Relaxed structures from a DFT study of interstitial H in amorphous In-Ga-Zn oxide (In:Ga:Zn = 3:1:1)

They can include metastable forms and reference structures, such as a clean host or a free molecule. Learned potentials proposed many of the starting structures, and made any amorphous part.

A periodic cell (Ga14HIn42O98Zn14, charge +1), relaxed in r2SCAN:
169
Lattice="12.9117 0 0 0 12.9117 0 0 0 12.9117" pbc="T T T"
O 7.916 2.796 0.027
O 0.657 3.385 0.028
O 10.652 3.094 0.166
O 12.285 5.95 0.232
O 10.078 7.912 0.251
O 2.132 8.226 0.515
In 12.115 1.731 0.649
O 8.99 5.583 0.731
O 10.906 12.766 0.742
O 4.869 8.868 0.807
O 7.979 12.426 0.78
Zn 8.591 9.098 0.894
In 3.658 6.821 1.034
In 5.99 11.215 0.991
O 0.816 0.487 1.215
O 12.024 9.538 1.284
O 3.722 11.459 1.259
In 0.888 5.157 1.441
Ga 7.227 6.106 1.432
In 3.895 0.732 1.454
In 7.013 1.478 1.46
In 12.718 11.557 1.494
O 3.044 2.731 1.726
In 9.23 3.681 1.667
In 10.894 6.436 1.66
Zn 0.768 8.564 1.836
O 5.413 6.233 2.034
O 5.737 0.077 2.302
O 7.605 7.798 2.273
O 9.268 10.236 2.321
In 9.497 12.426 2.388
O 8.931 1.689 2.543
O 5.936 3.07 2.514
O 10.849 4.562 2.584
O 2.821 5.763 2.739
O 0.193 6.915 2.659
In 5.583 8.418 2.784
O 7.858 4.956 2.879
O 1.095 10.339 2.872
In 4.122 4.07 2.988
O 6.296 10.412 2.987
Zn 2.84 11.203 2.982
O 12.221 1.775 3.15
In 1.482 2.018 3.135
Zn 10.936 9.619 3.093
O 11.38 11.697 3.217
O 2.838 0.259 3.272
O 0.81 4.085 3.281
O 10.223 7.437 3.356
O 3.669 9.314 3.464
H 2.945 8.692 3.658
Zn 8.04 10.16 3.854
Ga 6.769 3.951 4.015
Zn 6.193 12.239 4.012
In 11.796 3.7 4.163
In 8.338 7.089 4.163
O 8.22 12.14 4.241
In 1.365 6.072 4.293
Zn 9.159 2.079 4.422
O 3.154 2.824 4.527
In 12.16 0.088 4.617
O 11.814 9.015 4.744
O 5.182 4.583 4.793
O 7.302 2.406 4.919
Ga 11.313 7.277 4.862
O 5.696 8.066 4.86
In 0.78 9.843 4.927
O 12.23 5.736 5.066
O 1.091 0.962 5.167
O 1.854 7.961 5.245
In 3.288 0.823 5.32
O 9.966 3.607 5.337
O 8.379 8.938 5.299
O 7.551 5.654 5.394
O 5.049 12.763 5.385
O 10.396 0.884 5.457
In 4.259 9.437 5.614
O 2.586 10.764 5.574
Zn 5.682 6.315 5.715
O 12.786 11.481 5.959
In 9.095 12.343 6.144
O 12.432 3.09 6.216
O 1.693 5.114 6.239
In 3.533 4.007 6.295
O 10.072 7.126 6.25
O 5.78 10.456 6.636
Ga 0.797 1.936 6.711
Ga 7.006 2.129 6.681
In 9.079 5.07 6.671
O 3.988 6.144 6.672
Zn 6.877 8.91 6.671
O 10.079 10.726 6.817
Ga 9.68 8.866 6.898
Zn 10.57 2.456 6.973
In 12.653 5.093 7.032
O 2.589 2.123 7.119
O 7.583 0.335 7.242
O 5.346 1.705 7.335
In 2.249 7.191 7.264
Ga 2.429 10.728 7.446
In 5.474 12.369 7.42
O 7.981 3.366 7.589
O 6.094 7.285 7.601
O 3.388 9.105 7.611
O 10.858 4.423 7.842
O 0.223 6.972 7.794
In 11.956 10.937 7.768
O 3.324 12.286 7.77
O 8.289 9.097 8.134
O 4.555 4.151 8.186
O 10.068 1.131 8.326
O 0.296 1.175 8.334
Ga 4.806 6.016 8.424
O 0.95 10.249 8.386
O 11.03 8.964 8.492
O 8.724 5.779 8.629
In 2.265 0.79 8.893
Ga 5.054 2.571 8.939
O 3.307 6.872 9.226
In 7.429 7.409 9.178
In 8.132 0.713 9.317
Zn 7.408 4.246 9.274
Ga 10.15 4.736 9.519
Zn 4.007 8.743 9.488
O 5.927 12.477 9.542
In 12.212 7.438 9.591
O 11.799 11.706 9.697
In 11.59 1.016 9.802
O 6.147 5.702 9.768
O 3.765 1.772 9.936
O 6.689 2.39 9.905
In 9.666 9.831 9.863
O 8.452 11.591 10.222
O 5.819 8.82 10.304
O 11.185 3.289 10.392
O 0.681 5.987 10.463
In 0.762 10.594 10.487
O 2.139 12.356 10.506
O 10.872 6.103 10.566
In 6.567 10.745 10.629
O 8.656 8.142 10.663
O 8.771 4.344 10.819
O 2.567 9.23 10.806
O 9.439 1.109 11.009
In 4.397 0.17 11.148
O 12.506 8.866 11.11
In 2.264 7.037 11.251
Zn 5.405 5.525 11.542
O 12.71 0.987 11.572
In 12.38 4.614 11.576
Ga 9.462 2.843 11.698
In 9.09 6.479 11.788
Zn 6.247 2.671 11.854
O 4.728 3.827 11.944
O 4.327 7.095 11.892
O 10.21 10.363 11.852
O 4.91 11.184 11.882
Ga 1.324 0.122 12.181
Ga 5.894 8.277 12.206
In 9.452 12.25 12.175
O 2.889 1.106 12.464
O 6.902 6.678 12.495
Ga 11.354 9.104 12.534
In 2.82 3.287 12.583
O 7.133 9.766 12.644
O 1.076 11.159 12.59
O 5.552 1.043 12.739
In 3.095 10.03 12.751
O 2.432 5.417 12.859

A periodic cell (Ga14HIn42O98Zn14, charge +1), relaxed in HSE06:
169
Lattice="12.9117 0 0 0 12.9117 0 0 0 12.9117" pbc="T T T"
O 7.896 2.8 0.02
O 10.621 3.053 0.175
O 12.245 5.905 0.249
O 10.09 7.919 0.252
O 2.155 8.24 0.538
In 12.115 1.726 0.553
O 8.996 5.592 0.747
O 10.909 12.759 0.711
O 4.882 8.898 0.811
O 7.994 12.421 0.765
Zn 8.592 9.086 0.917
In 5.972 11.185 0.995
In 3.647 6.819 1.052
O 0.781 0.515 1.205
O 3.709 11.469 1.248
O 12.033 9.569 1.262
In 7.016 1.451 1.421
In 0.871 5.155 1.433
In 3.905 0.744 1.452
Ga 7.223 6.108 1.462
In 12.716 11.579 1.486
O 3.002 2.719 1.728
In 9.221 3.668 1.661
In 10.872 6.415 1.671
Zn 0.763 8.577 1.833
O 5.406 6.3 2.046
O 5.742 0.055 2.268
O 7.615 7.788 2.317
O 9.274 10.25 2.326
In 9.506 12.436 2.362
O 8.911 1.676 2.535
O 5.829 2.974 2.503
O 10.814 4.551 2.607
O 0.206 6.91 2.639
O 7.785 4.842 2.814
O 2.83 5.752 2.759
In 5.58 8.418 2.797
O 1.081 10.358 2.88
In 4.06 4.039 3.011
O 6.285 10.408 2.984
Zn 2.831 11.207 2.964
In 1.448 2.002 3.125
Zn 10.959 9.651 3.075
O 12.225 1.768 3.232
O 11.382 11.734 3.202
O 2.832 0.277 3.255
O 0.793 4.084 3.254
O 10.224 7.429 3.356
O 3.667 9.316 3.488
H 2.95 8.697 3.696
Zn 8.03 10.193 3.841
Ga 6.709 3.851 3.944
Zn 6.19 12.275 4.003
In 11.796 3.702 4.164
In 8.359 7.18 4.218
O 8.217 12.157 4.237
In 1.357 6.074 4.279
Zn 9.168 2.064 4.42
O 3.116 2.834 4.538
In 12.156 0.084 4.645
O 11.833 9.018 4.706
O 5.191 4.553 4.777
O 7.302 2.377 4.911
Ga 11.321 7.292 4.852
O 5.69 8.082 4.876
In 0.783 9.846 4.929
O 12.23 5.748 5.06
O 1.101 0.932 5.192
O 1.828 7.95 5.243
In 3.284 0.838 5.295
O 9.975 3.593 5.343
O 8.375 9.005 5.324
O 7.588 5.717 5.375
O 5.022 12.755 5.383
O 10.388 0.863 5.479
In 4.269 9.46 5.622
O 2.576 10.741 5.596
Zn 5.693 6.301 5.687
O 12.755 11.455 5.965
In 9.087 12.322 6.129
O 12.457 3.104 6.22
O 1.695 5.124 6.223
O 10.073 7.168 6.233
In 3.526 4.012 6.299
Ga 0.824 1.951 6.706
Ga 7.021 2.115 6.677
In 9.07 5.059 6.655
O 3.998 6.126 6.665
Zn 6.862 8.913 6.697
O 5.771 10.465 6.657
Ga 9.678 8.884 6.912
O 10.07 10.741 6.865
Zn 10.586 2.466 6.973
In 12.656 5.107 7.016
O 2.618 2.117 7.105
In 2.262 7.18 7.247
O 7.608 0.329 7.252
O 5.372 1.684 7.336
In 5.463 12.374 7.425
Ga 2.432 10.706 7.462
O 7.972 3.375 7.563
O 6.091 7.275 7.615
O 3.391 9.085 7.606
O 10.865 4.45 7.831
O 0.251 6.949 7.825
In 11.961 10.929 7.791
O 3.327 12.257 7.797
O 4.566 4.136 8.171
O 8.288 9.067 8.151
O 0.34 1.23 8.346
O 10.086 1.177 8.363
Ga 4.809 6.001 8.418
O 0.954 10.236 8.398
O 11.022 8.978 8.521
O 8.727 5.762 8.613
In 2.284 0.781 8.885
Ga 5.065 2.558 8.926
O 3.319 6.86 9.222
In 7.429 7.369 9.175
In 8.155 0.703 9.316
Zn 7.425 4.235 9.27
Ga 10.168 4.749 9.514
Zn 4.014 8.728 9.49
O 5.917 12.461 9.541
In 12.232 7.459 9.599
O 11.884 11.759 9.681
In 11.631 1.033 9.78
O 6.146 5.684 9.768
O 3.782 1.753 9.92
O 6.698 2.385 9.893
In 9.607 9.783 9.868
O 8.437 11.574 10.218
O 5.818 8.829 10.328
O 11.211 3.316 10.398
O 0.694 6.035 10.5
O 10.879 6.126 10.55
In 0.775 10.609 10.489
O 2.164 12.362 10.508
In 6.549 10.752 10.638
O 8.632 8.095 10.666
O 8.793 4.349 10.816
O 2.579 9.23 10.823
O 9.42 1.104 11.017
In 4.394 0.169 11.149
O 12.519 8.884 11.111
In 2.29 7.05 11.26
O 12.74 0.99 11.541
Zn 5.407 5.533 11.548
In 12.402 4.643 11.552
Ga 9.443 2.838 11.697
Zn 6.222 2.675 11.841
In 9.107 6.469 11.807
O 10.216 10.363 11.807
O 4.705 3.836 11.944
O 4.326 7.095 11.92
O 4.92 11.2 11.897
Ga 1.345 0.125 12.171
Ga 5.905 8.278 12.224
In 9.449 12.237 12.159
O 2.895 1.115 12.469
O 6.901 6.675 12.526
Ga 11.354 9.117 12.523
In 2.814 3.295 12.598
O 1.087 11.178 12.588
O 5.542 1.051 12.729
O 7.142 9.766 12.654
In 3.104 10.03 12.755
O 0.658 3.396 12.897
O 2.424 5.424 12.887

A periodic cell (Ga14In42O98Zn14), relaxed in r2SCAN:
168
Lattice="12.9117 0 0 0 12.9117 0 0 0 12.9117" pbc="T T T"
O 7.901 2.804 0.02
O 0.646 3.409 0.044
O 10.641 3.107 0.157
O 12.258 5.97 0.254
O 10.041 7.928 0.282
O 2.119 8.237 0.501
In 12.115 1.754 0.661
O 8.953 5.587 0.744
O 10.916 12.785 0.735
O 4.851 8.795 0.83
O 8.005 12.455 0.766
Zn 8.524 9.083 0.94
In 6.024 11.327 0.917
In 3.674 6.86 1.072
O 0.826 0.513 1.189
O 3.761 11.482 1.2
O 12.046 9.547 1.288
In 3.89 0.752 1.438
Ga 7.149 6.034 1.408
In 7.031 1.493 1.468
In 0.888 5.211 1.46
In 12.75 11.574 1.492
O 3.071 2.766 1.707
In 9.23 3.697 1.672
In 10.872 6.461 1.688
O 5.333 5.781 1.774
Zn 0.823 8.61 1.889
O 7.418 7.751 2.249
O 5.731 0.11 2.294
O 9.296 10.222 2.317
In 9.511 12.431 2.381
O 8.959 1.701 2.538
O 5.971 2.996 2.558
O 10.86 4.57 2.571
O 0.185 6.957 2.669
O 2.815 5.826 2.768
In 5.524 8.687 2.841
In 4.196 4.149 2.891
O 7.85 4.95 2.902
O 1.11 10.4 2.859
O 6.474 10.532 2.896
Zn 2.947 11.166 2.985
O 12.245 1.805 3.124
In 1.51 2.074 3.124
Zn 10.977 9.641 3.074
O 2.832 0.259 3.234
O 11.389 11.721 3.198
O 0.818 4.127 3.286
O 10.132 7.419 3.383
O 3.74 9.487 3.521
Zn 8.132 10.201 3.901
Ga 6.779 3.918 4.032
Zn 6.212 12.237 3.994
In 8.206 7.103 4.134
In 11.813 3.731 4.158
In 1.38 6.156 4.314
O 8.277 12.174 4.26
Zn 9.187 2.093 4.417
O 3.174 2.846 4.48
In 12.185 0.104 4.592
O 11.853 9.002 4.684
O 5.19 4.583 4.772
O 5.741 8.02 4.828
O 7.338 2.394 4.943
Ga 11.258 7.297 4.867
In 0.819 9.863 4.909
O 1.103 0.979 5.141
O 12.223 5.773 5.061
In 3.312 0.842 5.254
O 9.982 3.631 5.33
O 8.365 8.934 5.312
O 7.55 5.647 5.417
O 1.851 7.986 5.366
O 5.09 12.822 5.364
O 10.439 0.92 5.451
In 4.093 9.313 5.556
Zn 5.675 6.296 5.721
O 2.532 10.816 5.664
O 12.726 11.48 5.934
O 12.443 3.1 6.21
O 1.68 5.117 6.243
In 9.155 12.388 6.171
In 3.53 4.016 6.251
O 10.091 7.146 6.308
Zn 6.801 8.921 6.648
O 5.652 10.413 6.566
Ga 0.811 1.942 6.691
Ga 7.016 2.111 6.696
In 9.084 5.085 6.672
O 3.974 6.145 6.668
O 10.061 10.722 6.837
Ga 9.632 8.871 6.92
Zn 10.577 2.47 6.97
In 12.634 5.104 7.019
O 2.61 2.097 7.084
O 7.589 0.313 7.237
O 5.361 1.682 7.344
In 2.226 7.162 7.33
In 5.471 12.327 7.384
Ga 2.454 10.698 7.51
O 7.993 3.36 7.595
O 6.083 7.268 7.602
O 3.369 9.061 7.651
O 10.85 4.417 7.847
O 0.198 6.948 7.841
In 11.955 10.93 7.762
O 3.376 12.226 7.891
O 8.233 9.118 8.137
O 4.557 4.138 8.152
O 10.062 1.112 8.302
O 0.301 1.19 8.318
Ga 4.801 5.999 8.422
O 0.936 10.256 8.415
O 11.014 8.967 8.511
O 8.72 5.784 8.633
In 2.266 0.779 8.87
Ga 5.05 2.567 8.928
In 7.416 7.41 9.178
In 8.103 0.696 9.316
Zn 7.399 4.245 9.272
O 3.299 6.83 9.251
Ga 10.138 4.741 9.524
Zn 4.001 8.709 9.51
O 5.967 12.473 9.517
In 12.19 7.44 9.622
O 11.781 11.717 9.692
In 11.586 1.026 9.788
O 6.137 5.69 9.771
O 3.76 1.759 9.914
O 6.685 2.386 9.899
In 9.671 9.84 9.876
O 8.46 11.588 10.233
O 5.822 8.803 10.297
O 11.177 3.296 10.389
O 0.662 5.998 10.505
In 0.741 10.601 10.502
O 2.118 12.373 10.509
O 10.85 6.102 10.588
In 6.572 10.727 10.591
O 8.66 8.148 10.655
O 8.758 4.346 10.819
O 2.554 9.231 10.807
O 9.43 1.119 10.992
In 4.38 0.154 11.117
O 12.483 8.872 11.132
In 2.246 7.046 11.295
O 12.7 1.011 11.564
In 12.352 4.622 11.604
Zn 5.38 5.52 11.558
Ga 9.446 2.847 11.694
Zn 6.229 2.646 11.845
In 9.066 6.491 11.804
O 4.903 11.161 11.823
O 4.703 3.797 11.865
O 4.318 7.104 11.882
O 10.213 10.372 11.863
Ga 1.32 0.15 12.172
Ga 5.885 8.271 12.206
In 9.479 12.265 12.162
O 2.896 1.131 12.446
O 6.901 6.687 12.465
In 2.805 3.316 12.575
Ga 11.336 9.107 12.565
O 7.103 9.773 12.648
O 1.077 11.177 12.586
O 5.577 0.984 12.708
In 3.09 10.036 12.745
O 2.431 5.437 12.885

A periodic cell (Ga14HIn42O98Zn14, net moment 1 μB), relaxed in r2SCAN:
169
Lattice="12.9117 0 0 0 12.9117 0 0 0 12.9117" pbc="T T T"
O 7.92 2.808 0.041
O 0.666 3.383 0.038
O 2.467 5.424 0.055
O 10.658 3.087 0.17
O 12.302 5.936 0.267
O 10.115 7.929 0.277
O 2.124 8.243 0.459
In 12.116 1.705 0.614
O 10.909 12.742 0.703
O 9.019 5.613 0.796
O 4.906 8.935 0.768
O 7.996 12.432 0.785
In 6.06 11.191 0.859
Zn 8.601 9.053 0.979
O 0.833 0.509 1.212
In 3.654 6.925 1.155
O 3.779 11.452 1.17
O 12.08 9.54 1.292
In 3.896 0.693 1.475
In 7.017 1.478 1.462
In 0.898 5.144 1.482
Ga 7.221 6.119 1.509
In 12.783 11.559 1.485
O 3.03 2.697 1.744
In 9.246 3.687 1.676
In 10.916 6.452 1.687
Zn 0.869 8.579 1.894
O 5.414 6.281 2.11
O 5.757 0.059 2.273
O 9.313 10.242 2.35
O 7.608 7.793 2.391
In 9.534 12.432 2.369
O 8.944 1.683 2.539
O 5.89 3.038 2.522
O 10.875 4.564 2.591
O 0.22 6.928 2.701
O 2.82 5.736 2.812
In 5.581 8.496 2.828
O 7.844 4.88 2.861
O 1.162 10.383 2.853
O 6.414 10.424 2.903
In 4.098 4.049 3.001
Zn 3.052 10.944 2.961
In 1.488 1.957 3.133
Zn 10.99 9.619 3.06
O 12.216 1.758 3.159
O 3.551 8.923 3.23
O 11.426 11.702 3.202
O 2.852 0.183 3.277
O 0.816 4.051 3.32
O 10.234 7.459 3.377
Zn 8.098 10.203 3.875
H 4.466 11.063 3.897
Ga 6.741 3.93 3.995
Zn 6.172 12.182 3.956
In 11.787 3.671 4.164
In 1.355 6.021 4.338
In 8.374 7.214 4.294
O 8.235 12.171 4.258
Zn 9.143 2.066 4.42
O 3.195 2.762 4.534
In 12.151 0.101 4.624
O 11.816 9.029 4.744
O 5.186 4.595 4.812
O 7.289 2.403 4.91
Ga 11.34 7.286 4.871
In 0.735 9.913 4.887
O 5.66 8.212 5.028
O 12.212 5.724 5.102
O 1.108 0.933 5.16
In 3.315 0.73 5.311
O 9.953 3.598 5.336
In 3.659 8.7 5.331
O 7.559 5.689 5.378
O 1.694 7.865 5.418
O 8.234 9.062 5.415
O 5.118 12.649 5.442
O 10.39 0.89 5.467
O 2.601 10.567 5.538
Zn 5.719 6.332 5.744
O 12.755 11.501 5.969
O 12.416 3.043 6.2
O 9.992 7.181 6.179
In 9.098 12.356 6.177
In 3.547 3.978 6.277
O 1.674 5.043 6.316
O 3.936 6.212 6.614
Ga 0.824 1.928 6.694
Ga 7.006 2.143 6.675
In 9.056 5.051 6.668
Zn 6.585 9.055 6.812
Ga 9.585 8.898 6.909
O 10.066 10.732 6.864
Zn 10.555 2.428 6.978
O 2.61 2.099 7.102
In 12.615 5.017 7.05
O 7.584 0.377 7.241
O 5.326 1.759 7.306
In 2.152 7.056 7.449
Ga 2.534 10.617 7.407
In 5.455 12.458 7.492
O 7.964 3.387 7.579
O 6.086 7.231 7.621
O 3.396 8.961 7.573
O 3.274 12.286 7.643
O 10.822 4.374 7.849
In 11.979 10.877 7.785
O 0.122 6.882 7.86
O 5.891 10.49 7.932
O 4.549 4.175 8.147
O 8.26 9.047 8.186
O 10.056 1.12 8.345
O 0.311 1.227 8.336
O 1.009 10.212 8.349
Ga 4.805 6.013 8.422
O 11.018 8.959 8.528
O 8.737 5.764 8.633
In 2.271 0.767 8.87
Ga 5.042 2.599 8.944
In 7.418 7.364 9.21
In 8.099 0.725 9.346
Zn 7.409 4.263 9.291
O 3.305 6.796 9.279
Ga 10.15 4.715 9.539
Zn 4.039 8.683 9.464
O 5.968 12.791 9.591
In 12.186 7.436 9.66
O 11.917 11.737 9.673
In 11.613 1.006 9.791
O 6.126 5.684 9.799
O 3.741 1.794 9.918
O 6.674 2.488 9.909
In 9.585 9.783 9.874
In 6.39 10.736 10.05
O 8.378 11.546 10.176
O 5.845 8.717 10.324
O 11.195 3.27 10.402
O 0.701 6.002 10.519
In 0.807 10.589 10.457
O 2.185 12.35 10.483
O 10.88 6.065 10.603
O 8.68 8.064 10.68
O 8.783 4.336 10.844
O 2.599 9.222 10.758
O 9.415 1.086 11.024
O 12.561 8.862 11.143
In 4.44 0.211 11.168
In 2.267 7.044 11.358
O 12.749 0.999 11.554
In 12.388 4.607 11.599
Zn 5.38 5.559 11.591
Ga 9.46 2.82 11.711
O 4.992 11.156 11.702
In 9.093 6.453 11.844
O 10.275 10.375 11.787
Zn 6.248 2.708 11.864
O 4.714 3.838 11.943
O 4.323 7.11 11.97
In 9.39 12.189 12.147
Ga 1.359 0.121 12.152
Ga 5.972 8.318 12.223
O 2.912 1.106 12.468
Ga 11.383 9.125 12.546
In 2.828 3.295 12.614
O 6.911 6.662 12.56
O 1.112 11.173 12.566
O 7.231 9.705 12.716
In 3.173 10.023 12.669
O 5.569 1.073 12.754

A periodic cell (Ga14HIn42O98Zn14, net moment 1 μB), relaxed in HSE06:
169
Lattice="12.9117 0 0 0 12.9117 0 0 0 12.9117" pbc="T T T"
O 7.897 2.805 0.008
O 2.449 5.424 0.083
O 10.627 3.049 0.172
O 12.252 5.888 0.274
O 10.122 7.929 0.27
In 12.111 1.697 0.528
O 2.148 8.254 0.477
O 10.912 12.735 0.672
O 9.014 5.619 0.802
O 4.905 8.945 0.758
O 7.996 12.422 0.772
In 6.06 11.174 0.864
Zn 8.611 9.041 1.001
In 3.652 6.907 1.143
O 0.807 0.535 1.223
O 3.803 11.484 1.152
O 12.079 9.567 1.266
In 7.022 1.469 1.411
In 3.915 0.722 1.479
In 0.867 5.142 1.466
Ga 7.212 6.122 1.523
In 12.772 11.577 1.471
O 2.989 2.683 1.746
In 9.238 3.678 1.66
In 10.89 6.441 1.694
Zn 0.846 8.589 1.871
O 5.407 6.342 2.11
O 5.763 0.08 2.274
In 9.549 12.444 2.34
O 7.615 7.789 2.412
O 9.323 10.259 2.355
O 8.923 1.669 2.52
O 5.79 2.967 2.493
O 10.828 4.567 2.614
O 0.23 6.92 2.671
O 7.77 4.784 2.792
O 2.837 5.756 2.838
In 5.582 8.511 2.822
O 1.129 10.393 2.852
O 6.383 10.448 2.925
Zn 3.019 10.969 2.882
In 4.051 4.049 2.995
In 1.43 1.936 3.078
Zn 11.019 9.651 3.055
O 12.196 1.756 3.21
O 11.423 11.735 3.185
O 2.901 0.179 3.311
O 0.799 4.053 3.284
O 3.632 9.103 3.294
O 10.241 7.476 3.374
Ga 6.688 3.829 3.922
Zn 8.096 10.216 3.858
Zn 6.287 12.219 3.906
In 11.781 3.674 4.157
In 1.338 6.034 4.315
In 8.394 7.284 4.323
O 8.247 12.183 4.285
Zn 9.148 2.037 4.408
O 3.17 2.807 4.533
In 12.143 0.087 4.641
O 11.89 9.036 4.701
O 5.206 4.568 4.786
O 7.261 2.329 4.874
Ga 11.353 7.321 4.86
In 0.81 9.926 4.881
O 5.681 8.181 5.018
O 12.211 5.747 5.085
O 1.085 0.958 5.158
In 3.249 0.848 5.315
O 9.945 3.574 5.332
O 7.613 5.73 5.348
In 3.69 8.65 5.332
H 4.324 11.557 5.339
O 1.719 7.887 5.403
O 8.24 9.107 5.429
O 4.931 12.331 5.376
O 10.39 0.87 5.488
O 2.731 10.594 5.538
Zn 5.758 6.301 5.718
O 12.806 11.481 5.964
O 12.421 3.082 6.201
In 3.532 4.034 6.247
O 10.02 7.224 6.173
In 9.115 12.341 6.202
O 1.665 5.076 6.295
In 9.051 5.04 6.647
O 3.95 6.207 6.593
Ga 0.811 1.959 6.694
Ga 7.02 2.121 6.651
Zn 6.6 9.035 6.82
Ga 9.6 8.91 6.923
O 10.106 10.73 6.862
Zn 10.557 2.436 6.972
In 12.599 5.053 7.03
O 2.611 2.098 7.076
O 7.565 0.346 7.227
O 5.312 1.671 7.208
In 2.164 7.051 7.441
Ga 2.568 10.596 7.417
O 7.931 3.39 7.534
O 6.093 7.211 7.618
O 3.407 8.937 7.569
In 5.458 12.449 7.57
O 3.3 12.274 7.662
O 10.816 4.391 7.835
In 12.013 10.853 7.782
O 0.148 6.877 7.882
O 5.898 10.492 7.931
O 4.594 4.141 8.075
O 8.268 9.024 8.191
O 0.328 1.264 8.338
O 1.041 10.21 8.348
O 10.047 1.125 8.353
Ga 4.814 5.989 8.402
O 8.726 5.741 8.609
O 11.023 8.969 8.551
In 2.258 0.743 8.863
Ga 5.037 2.555 8.868
In 7.419 7.333 9.201
In 8.111 0.7 9.348
Zn 7.408 4.246 9.274
O 3.315 6.764 9.258
Ga 10.151 4.721 9.529
Zn 4.04 8.645 9.478
O 11.986 11.759 9.639
O 5.987 12.778 9.618
In 12.195 7.447 9.665
In 11.625 0.997 9.768
O 6.118 5.664 9.785
O 3.761 1.746 9.861
O 6.655 2.468 9.851
In 9.56 9.745 9.88
In 6.392 10.719 10.07
O 8.372 11.519 10.169
O 5.851 8.709 10.335
O 11.198 3.28 10.403
O 0.705 6.036 10.547
In 0.823 10.588 10.458
O 2.202 12.344 10.479
O 10.879 6.074 10.583
O 8.663 8.027 10.675
O 8.786 4.332 10.827
O 2.605 9.214 10.771
O 9.407 1.071 11.022
O 12.568 8.875 11.14
In 4.434 0.201 11.171
In 2.268 7.059 11.372
O 12.767 0.982 11.525
In 12.397 4.623 11.57
Zn 5.373 5.554 11.578
Ga 9.448 2.813 11.695
O 4.998 11.155 11.7
Zn 6.218 2.7 11.82
O 10.275 10.374 11.758
O 4.685 3.835 11.939
In 9.101 6.444 11.853
O 4.311 7.099 11.972
Ga 1.377 0.118 12.139
In 9.383 12.175 12.134
Ga 5.983 8.308 12.232
O 2.914 1.112 12.463
Ga 11.377 9.132 12.532
In 2.811 3.3 12.619
O 6.902 6.651 12.572
O 1.131 11.189 12.57
O 5.557 1.072 12.744
O 7.233 9.694 12.738
In 3.195 10.023 12.668
O 0.659 3.384 12.904
